Relaxed surfaces of Fe3Pd5 (Cmmm)

Miller indices refer to the conventional cell with roughly a = 7.7 Å, b = 7.8 Å, c = 3.8 Å. A slab's termination, or an adsorbate's site, needn't be the most stable one. Unless it was free, the lattice is the bulk crystal's, which may come from another functional.

A (221) slab (12 Fe and 20 Pd atoms, net moment 44.9 μB), relaxed in RPBE:
32
Lattice="5.5135 0 0 0.1272 9.5171 0 0 0 21.1417" pbc="T T F"
Pd 1.381 0.827 7.164
Pd 2.912 3.168 7.154
Pd 4.427 5.49 7.186
Pd 0.248 7.905 7.18
Pd 2.983 7.963 7.181
Fe 0.104 3.161 7.337
Fe 1.589 5.582 7.329
Fe 4.211 0.779 7.393
Fe 4.234 3.939 9.332
Fe 0.176 6.35 9.346
Fe 1.58 8.71 9.327
Pd 2.836 1.578 9.439
Pd 1.442 3.999 9.396
Pd 0.097 1.57 9.533
Pd 2.947 6.34 9.45
Pd 4.411 8.669 9.562
Pd 5.544 4.784 11.609
Pd 1.357 7.203 11.58
Pd 2.694 0.015 11.692
Pd 4.199 2.356 11.746
Pd 2.805 4.777 11.702
Fe 5.465 0.004 11.796
Fe 1.406 2.416 11.81
Fe 4.188 7.162 11.815
Fe 1.429 5.576 13.749
Fe 4.052 0.773 13.812
Fe 5.536 3.193 13.804
Pd 1.214 0.865 13.956
Pd 2.728 3.187 13.988
Pd 4.26 5.527 13.978
Pd 2.785 7.909 13.96
Pd 5.519 7.967 13.962

A (221) slab with H added as an adsorbate (24 Fe, 1 H and 40 Pd atoms, net moment 89.9 μB), relaxed in RPBE with the first 32 atoms held:
65
Lattice="-5.3863 9.5171 0 -11.0269 0 0 0 0 21.1417" pbc="T T F"
Pd -9.646 0.827 5.914
Pd -4.133 0.827 5.914
Pd -8.115 3.168 5.904
Pd -2.601 3.168 5.904
Pd -12.114 5.49 5.936
Pd -6.6 5.49 5.936
Pd -10.778 7.905 5.93
Pd -5.265 7.905 5.93
Pd -13.557 7.963 5.931
Pd -8.044 7.963 5.931
Fe -6.816 0.779 6.143
Fe -1.302 0.779 6.143
Fe -10.923 3.161 6.087
Fe -5.409 3.161 6.087
Fe -9.438 5.582 6.079
Fe -3.924 5.582 6.079
Fe -12.306 3.939 8.082
Fe -6.793 3.939 8.082
Pd -9.585 3.999 8.146
Pd -4.072 3.999 8.146
Fe -10.851 6.35 8.096
Fe -5.338 6.35 8.096
Fe -14.961 8.71 8.077
Fe -9.447 8.71 8.077
Pd -8.191 1.578 8.189
Pd -2.677 1.578 8.189
Pd -13.594 6.34 8.2
Pd -8.08 6.34 8.2
Pd -10.93 1.57 8.283
Pd -5.416 1.57 8.283
Pd -12.129 8.669 8.312
Pd -6.616 8.669 8.312
Pd -9.665 7.195 10.323
Pd -4.147 7.194 10.323
Pd -8.326 0.006 10.437
Pd -2.812 0.002 10.445
Pd -10.986 4.778 10.361
Pd -8.215 4.761 10.44
Pd -5.476 4.777 10.372
Pd -2.698 4.764 10.446
Pd -12.33 2.346 10.497
Pd -6.818 2.348 10.488
Fe -10.938 9.515 10.538
Fe -5.427 9.509 10.539
Fe -9.611 2.403 10.552
Fe -4.096 2.405 10.554
Fe -12.35 7.147 10.555
Fe -6.829 7.151 10.551
Fe -5.473 3.181 12.546
Fe -9.604 5.545 12.507
Fe -4.071 5.558 12.492
Fe -6.964 0.762 12.553
Fe -1.448 0.763 12.556
Fe -10.986 3.197 12.55
Pd -9.811 0.853 12.701
Pd -4.291 0.854 12.7
Pd -8.279 3.151 12.723
Pd -2.767 3.17 12.733
Pd -12.283 5.521 12.727
Pd -6.767 5.503 12.747
Pd -13.75 7.898 12.703
Pd -8.241 7.915 12.727
Pd -11.028 7.962 12.701
Pd -5.493 7.953 12.701
H -8.191 6.316 13.576

A (221) slab with H added as an adsorbate (24 Fe, 1 H and 40 Pd atoms, net moment 89.9 μB), relaxed in RPBE with the first 32 atoms held:
65
Lattice="-5.3863 9.5171 0 -11.0269 0 0 0 0 21.1417" pbc="T T F"
Pd -9.646 0.827 5.914
Pd -4.133 0.827 5.914
Pd -8.115 3.168 5.904
Pd -2.601 3.168 5.904
Pd -12.114 5.49 5.936
Pd -6.6 5.49 5.936
Pd -10.778 7.905 5.93
Pd -5.265 7.905 5.93
Pd -13.557 7.963 5.931
Pd -8.044 7.963 5.931
Fe -6.816 0.779 6.143
Fe -1.302 0.779 6.143
Fe -10.923 3.161 6.087
Fe -5.409 3.161 6.087
Fe -9.438 5.582 6.079
Fe -3.924 5.582 6.079
Fe -12.306 3.939 8.082
Fe -6.793 3.939 8.082
Pd -9.585 3.999 8.146
Pd -4.072 3.999 8.146
Fe -10.851 6.35 8.096
Fe -5.338 6.35 8.096
Fe -14.961 8.71 8.077
Fe -9.447 8.71 8.077
Pd -8.191 1.578 8.189
Pd -2.677 1.578 8.189
Pd -13.594 6.34 8.2
Pd -8.08 6.34 8.2
Pd -10.93 1.57 8.283
Pd -5.416 1.57 8.283
Pd -12.129 8.669 8.312
Pd -6.616 8.669 8.312
Pd -11.009 4.792 10.34
Pd -9.661 7.19 10.332
Pd -4.154 7.194 10.324
Pd -8.333 0.009 10.431
Pd -2.811 0.003 10.437
Pd -5.486 4.774 10.353
Pd -2.712 4.754 10.437
Pd -12.316 2.35 10.513
Pd -6.823 2.346 10.502
Pd -8.226 4.763 10.453
Fe -10.939 9.508 10.539
Fe -5.428 9.511 10.539
Fe -9.609 2.411 10.55
Fe -4.092 2.402 10.55
Fe -6.839 7.144 10.561
Fe -12.356 7.154 10.558
Fe -5.462 3.175 12.546
Fe -9.625 5.508 12.526
Fe -4.075 5.567 12.489
Fe -6.955 0.742 12.553
Fe -1.45 0.764 12.556
Fe -10.957 3.255 12.567
Pd -4.286 0.84 12.698
Pd -9.813 0.861 12.687
Pd -2.767 3.168 12.73
Pd -12.337 5.536 12.708
Pd -6.738 5.512 12.721
Pd -13.752 7.921 12.708
Pd -11.014 7.936 12.705
Pd -8.231 7.887 12.706
Pd -5.5 7.956 12.706
Pd -8.223 3.142 12.766
H -9.627 4.014 13.58

A (221) slab with H added as an adsorbate (24 Fe, 1 H and 40 Pd atoms, net moment 89.8 μB), relaxed in RPBE with the first 32 atoms held:
65
Lattice="-5.3863 9.5171 0 -11.0269 0 0 0 0 21.1417" pbc="T T F"
Pd -9.646 0.827 5.914
Pd -4.133 0.827 5.914
Pd -8.115 3.168 5.904
Pd -2.601 3.168 5.904
Pd -12.114 5.49 5.936
Pd -6.6 5.49 5.936
Pd -10.778 7.905 5.93
Pd -5.265 7.905 5.93
Pd -13.557 7.963 5.931
Pd -8.044 7.963 5.931
Fe -6.816 0.779 6.143
Fe -1.302 0.779 6.143
Fe -10.923 3.161 6.087
Fe -5.409 3.161 6.087
Fe -9.438 5.582 6.079
Fe -3.924 5.582 6.079
Fe -12.306 3.939 8.082
Fe -6.793 3.939 8.082
Pd -9.585 3.999 8.146
Pd -4.072 3.999 8.146
Fe -10.851 6.35 8.096
Fe -5.338 6.35 8.096
Fe -14.961 8.71 8.077
Fe -9.447 8.71 8.077
Pd -8.191 1.578 8.189
Pd -2.677 1.578 8.189
Pd -13.594 6.34 8.2
Pd -8.08 6.34 8.2
Pd -10.93 1.57 8.283
Pd -5.416 1.57 8.283
Pd -12.129 8.669 8.312
Pd -6.616 8.669 8.312
Pd -9.668 7.2 10.32
Pd -4.151 7.195 10.33
Pd -8.337 0.011 10.431
Pd -2.82 0.009 10.432
Pd -10.998 4.786 10.368
Pd -8.222 4.767 10.448
Pd -5.482 4.786 10.358
Pd -2.705 4.762 10.435
Fe -5.562 0.001 10.537
Pd -12.342 2.349 10.498
Pd -6.823 2.353 10.494
Fe -4.099 2.406 10.548
Fe -5.433 9.513 10.543
Fe -9.619 2.414 10.554
Fe -12.352 7.153 10.556
Fe -6.838 7.151 10.558
Fe -5.476 3.201 12.54
Fe -4.074 5.547 12.523
Fe -9.596 5.573 12.492
Fe -6.97 0.761 12.553
Fe -1.46 0.758 12.554
Fe -10.988 3.193 12.554
Pd -9.818 0.862 12.7
Pd -4.296 0.858 12.69
Pd -8.288 3.177 12.734
Pd -6.77 5.523 12.724
Pd -13.74 7.942 12.701
Pd -8.231 7.905 12.706
Pd -11.008 7.952 12.696
Pd -5.496 7.95 12.706
Pd -2.764 3.16 12.772
Pd -12.294 5.527 12.769
H -2.745 4.797 13.608

A (221) slab with O added as an adsorbate (24 Fe, 1 O and 40 Pd atoms, net moment 90.8 μB), relaxed in RPBE with the first 32 atoms held:
65
Lattice="-5.3863 9.5171 0 -11.0269 0 0 0 0 21.1417" pbc="T T F"
Pd -9.646 0.827 5.914
Pd -4.133 0.827 5.914
Pd -8.115 3.168 5.904
Pd -2.601 3.168 5.904
Pd -12.114 5.49 5.936
Pd -6.6 5.49 5.936
Pd -10.778 7.905 5.93
Pd -5.265 7.905 5.93
Pd -13.557 7.963 5.931
Pd -8.044 7.963 5.931
Fe -6.816 0.779 6.143
Fe -1.302 0.779 6.143
Fe -10.923 3.161 6.087
Fe -5.409 3.161 6.087
Fe -9.438 5.582 6.079
Fe -3.924 5.582 6.079
Fe -12.306 3.939 8.082
Fe -6.793 3.939 8.082
Pd -9.585 3.999 8.146
Pd -4.072 3.999 8.146
Fe -10.851 6.35 8.096
Fe -5.338 6.35 8.096
Fe -14.961 8.71 8.077
Fe -9.447 8.71 8.077
Pd -8.191 1.578 8.189
Pd -2.677 1.578 8.189
Pd -13.594 6.34 8.2
Pd -8.08 6.34 8.2
Pd -10.93 1.57 8.283
Pd -5.416 1.57 8.283
Pd -12.129 8.669 8.312
Pd -6.616 8.669 8.312
Pd -9.656 7.193 10.329
Pd -4.152 7.191 10.323
Pd -8.334 0.007 10.424
Pd -2.814 0.008 10.435
Pd -2.702 4.746 10.424
Pd -10.987 4.782 10.374
Pd -5.483 4.772 10.352
Pd -12.309 2.344 10.515
Pd -6.821 2.341 10.494
Fe -4.09 2.403 10.542
Pd -8.22 4.762 10.468
Fe -12.358 7.144 10.549
Fe -10.938 9.507 10.536
Fe -5.431 9.506 10.538
Fe -9.606 2.416 10.566
Fe -6.842 7.147 10.557
Fe -5.454 3.177 12.532
Fe -4.063 5.568 12.483
Fe -6.962 0.734 12.552
Fe -1.461 0.751 12.562
Fe -11.014 3.187 12.632
Fe -9.581 5.614 12.593
Pd -9.811 0.84 12.678
Pd -4.288 0.842 12.698
Pd -2.775 3.162 12.722
Pd -6.715 5.521 12.718
Pd -12.387 5.556 12.699
Pd -13.754 7.936 12.705
Pd -8.225 7.906 12.704
Pd -11.018 7.95 12.691
Pd -5.496 7.957 12.709
Pd -8.137 3.079 12.787
O -9.858 4.169 13.734

A (221) slab with O added as an adsorbate (24 Fe, 1 O and 40 Pd atoms, net moment 90.7 μB), relaxed in RPBE with the first 32 atoms held:
65
Lattice="-5.3863 9.5171 0 -11.0269 0 0 0 0 21.1417" pbc="T T F"
Pd -9.646 0.827 5.914
Pd -4.133 0.827 5.914
Pd -8.115 3.168 5.904
Pd -2.601 3.168 5.904
Pd -12.114 5.49 5.936
Pd -6.6 5.49 5.936
Pd -10.778 7.905 5.93
Pd -5.265 7.905 5.93
Pd -13.557 7.963 5.931
Pd -8.044 7.963 5.931
Fe -6.816 0.779 6.143
Fe -1.302 0.779 6.143
Fe -10.923 3.161 6.087
Fe -5.409 3.161 6.087
Fe -9.438 5.582 6.079
Fe -3.924 5.582 6.079
Fe -12.306 3.939 8.082
Fe -6.793 3.939 8.082
Pd -9.585 3.999 8.146
Pd -4.072 3.999 8.146
Fe -10.851 6.35 8.096
Fe -5.338 6.35 8.096
Fe -14.961 8.71 8.077
Fe -9.447 8.71 8.077
Pd -8.191 1.578 8.189
Pd -2.677 1.578 8.189
Pd -13.594 6.34 8.2
Pd -8.08 6.34 8.2
Pd -10.93 1.57 8.283
Pd -5.416 1.57 8.283
Pd -12.129 8.669 8.312
Pd -6.616 8.669 8.312
Pd -9.67 7.203 10.311
Pd -4.153 7.197 10.323
Pd -8.317 0.003 10.444
Pd -2.821 0.004 10.437
Pd -10.99 4.777 10.357
Pd -8.209 4.772 10.436
Pd -5.467 4.754 10.381
Pd -2.699 4.769 10.441
Pd -12.341 2.345 10.481
Pd -6.83 2.349 10.52
Fe -9.615 2.408 10.537
Fe -12.354 7.145 10.55
Fe -5.431 9.514 10.538
Fe -5.557 0.017 10.555
Fe -4.1 2.399 10.558
Fe -6.831 7.145 10.55
Fe -11.018 3.175 12.53
Fe -9.588 5.589 12.487
Fe -4.067 5.574 12.49
Fe -1.458 0.746 12.553
Fe -5.492 3.2 12.631
Fe -7.012 0.733 12.654
Pd -4.176 0.8 12.721
Pd -9.813 0.852 12.686
Pd -8.396 3.24 12.728
Pd -2.746 3.177 12.72
Pd -12.28 5.515 12.725
Pd -6.747 5.52 12.712
Pd -13.748 7.892 12.7
Pd -11.004 7.92 12.68
Pd -8.22 7.866 12.686
Pd -5.492 7.952 12.708
O -5.926 1.774 13.755

A (221) slab (24 Fe and 40 Pd atoms, net moment 89.9 μB), relaxed in RPBE with the first 32 atoms held:
64
Lattice="-5.3863 9.5171 0 -11.0269 0 0 0 0 21.1417" pbc="T T F"
Pd -9.646 0.827 5.914
Pd -4.133 0.827 5.914
Pd -8.115 3.168 5.904
Pd -2.601 3.168 5.904
Pd -12.114 5.49 5.936
Pd -6.6 5.49 5.936
Pd -10.778 7.905 5.93
Pd -5.265 7.905 5.93
Pd -13.557 7.963 5.931
Pd -8.044 7.963 5.931
Fe -6.816 0.779 6.143
Fe -1.302 0.779 6.143
Fe -10.923 3.161 6.087
Fe -5.409 3.161 6.087
Fe -9.438 5.582 6.079
Fe -3.924 5.582 6.079
Fe -12.306 3.939 8.082
Fe -6.793 3.939 8.082
Pd -9.585 3.999 8.146
Pd -4.072 3.999 8.146
Fe -10.851 6.35 8.096
Fe -5.338 6.35 8.096
Fe -14.961 8.71 8.077
Fe -9.447 8.71 8.077
Pd -8.191 1.578 8.189
Pd -2.677 1.578 8.189
Pd -13.594 6.34 8.2
Pd -8.08 6.34 8.2
Pd -10.93 1.57 8.283
Pd -5.416 1.57 8.283
Pd -12.129 8.669 8.312
Pd -6.616 8.669 8.312
Pd -9.668 7.199 10.325
Pd -4.156 7.198 10.325
Pd -8.333 0.007 10.437
Pd -2.82 0.009 10.437
Pd -10.996 4.778 10.356
Pd -8.22 4.766 10.445
Pd -5.483 4.779 10.358
Pd -2.707 4.767 10.449
Pd -6.825 2.348 10.493
Pd -12.339 2.35 10.492
Fe -10.946 9.515 10.543
Fe -5.434 9.514 10.544
Fe -9.617 2.408 10.554
Fe -4.103 2.409 10.556
Fe -12.352 7.149 10.561
Fe -6.842 7.151 10.562
Fe -11.001 3.186 12.548
Fe -5.485 3.188 12.547
Fe -9.595 5.567 12.487
Fe -4.084 5.568 12.49
Fe -6.973 0.759 12.554
Fe -1.457 0.762 12.554
Pd -9.81 0.856 12.706
Pd -4.299 0.854 12.703
Pd -8.301 3.179 12.728
Pd -2.78 3.175 12.736
Pd -12.276 5.514 12.731
Pd -6.774 5.519 12.727
Pd -13.749 7.898 12.707
Pd -8.236 7.904 12.709
Pd -11.016 7.952 12.712
Pd -5.502 7.953 12.711

A (221) slab with S added as an adsorbate (24 Fe, 40 Pd and 1 S atoms, net moment 90.3 μB), relaxed in RPBE with the first 32 atoms held:
65
Lattice="-5.3863 9.5171 0 -11.0269 0 0 0 0 21.1417" pbc="T T F"
Pd -9.646 0.827 5.914
Pd -4.133 0.827 5.914
Pd -8.115 3.168 5.904
Pd -2.601 3.168 5.904
Pd -12.114 5.49 5.936
Pd -6.6 5.49 5.936
Pd -10.778 7.905 5.93
Pd -5.265 7.905 5.93
Pd -13.557 7.963 5.931
Pd -8.044 7.963 5.931
Fe -6.816 0.779 6.143
Fe -1.302 0.779 6.143
Fe -10.923 3.161 6.087
Fe -5.409 3.161 6.087
Fe -9.438 5.582 6.079
Fe -3.924 5.582 6.079
Fe -12.306 3.939 8.082
Fe -6.793 3.939 8.082
Pd -9.585 3.999 8.146
Pd -4.072 3.999 8.146
Fe -10.851 6.35 8.096
Fe -5.338 6.35 8.096
Fe -14.961 8.71 8.077
Fe -9.447 8.71 8.077
Pd -8.191 1.578 8.189
Pd -2.677 1.578 8.189
Pd -13.594 6.34 8.2
Pd -8.08 6.34 8.2
Pd -10.93 1.57 8.283
Pd -5.416 1.57 8.283
Pd -12.129 8.669 8.312
Pd -6.616 8.669 8.312
Pd -9.662 7.195 10.322
Pd -4.158 7.196 10.321
Pd -8.333 0.006 10.426
Pd -2.817 0.008 10.434
Pd -10.994 4.783 10.364
Pd -5.487 4.776 10.352
Pd -2.703 4.761 10.435
Fe -0.045 0 10.54
Pd -6.834 2.348 10.5
Pd -12.327 2.351 10.5
Fe -4.098 2.408 10.546
Pd -8.227 4.765 10.465
Fe -10.944 9.512 10.541
Fe -9.611 2.414 10.564
Fe -12.361 7.141 10.558
Fe -6.846 7.148 10.559
Fe -5.465 3.184 12.537
Fe -4.068 5.573 12.486
Fe -6.963 0.741 12.552
Fe -1.455 0.772 12.558
Fe -11.04 3.171 12.609
Fe -9.592 5.602 12.56
Pd -9.801 0.846 12.686
Pd -4.291 0.85 12.698
Pd -2.796 3.177 12.723
Pd -12.335 5.534 12.724
Pd -6.725 5.525 12.724
Pd -13.754 7.917 12.703
Pd -8.227 7.913 12.704
Pd -11.02 7.959 12.694
Pd -5.498 7.964 12.704
Pd -8.19 3.124 12.794
S -9.827 4.138 14.256
